Relaxed surfaces of SrAl2Te4 (P4/nbm)

Miller indices refer to the conventional cell with roughly a = 8.3 Å, c = 6.7 Å. A slab's termination, or an adsorbate's site, needn't be the most stable one. Unless it was free, the lattice is the bulk crystal's, which may come from another functional.

A (100) slab (8 Al, 4 Sr and 16 Te atoms), relaxed in r2SCAN+rVV10:
28
Lattice="6.7096 0 0 0 8.2912 0 0 0 30.7057" pbc="T T F"
Te 5.037 4.706 7.624
Te 1.673 7.731 7.624
Al 0 6.218 8.955
Al 3.355 6.218 8.989
Sr 0 2.073 9.32
Te 1.667 4.8 10.459
Te 5.043 7.637 10.459
Te 1.687 0.628 11.879
Te 5.023 3.518 11.879
Sr 0 6.218 13.228
Al 0 2.073 13.303
Al 3.355 2.073 13.313
Te 5.04 0.626 14.723
Te 1.67 3.52 14.723
Te 5.04 4.771 15.982
Te 1.67 7.666 15.982
Al 0 6.218 17.403
Al 3.355 6.218 17.392
Sr 0 2.073 17.478
Te 1.687 4.774 18.827
Te 5.023 7.663 18.827
Te 1.667 0.654 20.247
Te 5.043 3.492 20.247
Sr 0 6.218 21.386
Al 3.355 2.073 21.716
Al 0 2.073 21.75
Te 5.037 0.56 23.081
Te 1.673 3.585 23.081

A (310) slab (16 Al, 8 Sr and 32 Te atoms), relaxed in r2SCAN+rVV10 with the first 32 atoms held:
56
Lattice="6.7096 0 0 0 26.2192 0 0 0 29.5166" pbc="T T F"
Al 0 0 12.136
Al 3.355 0 12.136
Al 0 13.11 12.136
Al 3.355 13.11 12.136
Te 5.035 6.151 12.944
Te 1.674 19.261 12.944
Te 5.035 1.814 13.044
Te 1.674 14.924 13.044
Sr 0 9.177 13.447
Sr 0 22.286 13.447
Te 1.674 3.429 13.851
Te 5.035 16.539 13.851
Te 5.035 12.202 13.951
Te 1.674 25.312 13.951
Al 0 5.244 14.758
Al 3.355 5.244 14.758
Al 0 18.353 14.758
Al 3.355 18.353 14.758
Te 1.674 11.395 15.566
Te 5.035 24.505 15.566
Te 1.674 7.058 15.665
Te 5.035 20.168 15.665
Sr 0 1.311 16.069
Sr 0 14.421 16.069
Te 5.035 8.673 16.473
Te 1.674 21.783 16.473
Te 5.035 4.337 16.573
Te 1.674 17.446 16.573
Al 0 10.488 17.38
Al 3.355 10.488 17.38
Al 0 23.597 17.38
Al 3.355 23.597 17.38
Te 5.112 21.723 7.585
Te 1.723 18.862 8.466
Sr 0.006 24.462 8.732
Al 3.421 20.667 9.347
Al 0.071 20.684 9.358
Te 1.663 0.715 10.201
Te 5.043 14.052 10.329
Te 1.773 22.455 10.387
Sr 0.057 16.998 11.015
Te 1.666 11.271 11.247
Te 5.086 19.886 11.204
Te 4.99 24.302 11.353
Te 1.72 25.515 18.163
Te 1.623 3.711 18.313
Te 5.044 12.326 18.269
Sr 6.653 6.6 18.502
Te 4.936 1.142 19.129
Te 1.666 9.546 19.188
Te 5.047 22.882 19.315
Al 3.289 2.93 20.17
Al 6.638 2.913 20.159
Sr 6.703 25.355 20.785
Te 4.986 4.735 21.05
Te 1.597 1.874 21.932

A (210) slab (12 Al, 6 Sr and 24 Te atoms), relaxed in r2SCAN+rVV10 with the first 16 atoms held:
42
Lattice="6.7096 0 0 0 18.5398 0 0 0 28.5189" pbc="T T F"
Te 5.035 2.851 12.12
Te 1.674 4.564 12.691
Al 0 6.489 13.332
Al 3.355 6.489 13.332
Te 1.674 12.692 13.262
Sr 0 15.759 13.332
Te 1.674 0.285 13.403
Te 1.674 8.413 13.974
Te 5.035 10.126 14.545
Te 5.035 18.254 15.116
Sr 0 2.781 15.186
Al 0 12.051 15.186
Al 3.355 12.051 15.186
Te 5.035 5.847 15.257
Te 5.035 13.975 15.828
Te 1.674 15.688 16.399
Te 5.114 14.399 7.619
Sr 6.699 17.274 8.392
Te 1.727 11.688 8.885
Te 1.639 1.416 9.471
Al 0.075 13.614 9.518
Al 3.422 13.598 9.511
Te 1.775 15.515 10.292
Te 4.965 17.508 10.995
Te 5.043 7.216 11.423
Al 3.314 0.995 11.494
Al 6.7 0.963 11.495
Te 5.09 13.077 11.455
Sr 0.056 10.175 11.671
Sr 6.653 8.364 16.848
Al 3.396 17.545 17.025
Al 0.01 17.576 17.024
Te 1.62 5.463 17.063
Te 1.666 11.324 17.096
Te 1.744 1.032 17.524
Te 4.935 3.025 18.226
Al 3.287 4.942 19.008
Al 6.634 4.925 19.001
Te 5.07 17.124 19.048
Te 4.982 6.852 19.633
Sr 0.011 1.266 20.126
Te 1.596 4.141 20.9

A (110) slab (8 Al, 4 Sr and 16 Te atoms), relaxed in r2SCAN+rVV10:
28
Lattice="6.7096 0 0 0 11.7256 0 0 0 27.1256" pbc="T T F"
Sr 0 0 8.375
Te 1.645 2.845 8.523
Te 5.065 8.881 8.523
Te 5.005 4.967 10.463
Te 1.705 6.759 10.463
Al 3.302 2.997 10.595
Al 6.691 3 10.584
Al 0.019 8.726 10.584
Al 3.408 8.728 10.595
Te 4.979 0.966 10.825
Te 1.73 10.759 10.825
Te 1.641 2.954 12.623
Te 5.068 8.772 12.623
Sr 0 5.863 13.4
Sr 0 0 13.726
Te 5.068 2.909 14.502
Te 1.641 8.817 14.502
Te 1.73 4.896 16.3
Te 4.979 6.829 16.3
Al 0.019 2.863 16.542
Al 3.408 2.865 16.531
Al 3.302 8.86 16.531
Al 6.691 8.863 16.542
Te 1.705 0.896 16.662
Te 5.005 10.83 16.662
Te 5.065 3.018 18.602
Te 1.645 8.707 18.602
Sr 0 5.863 18.75
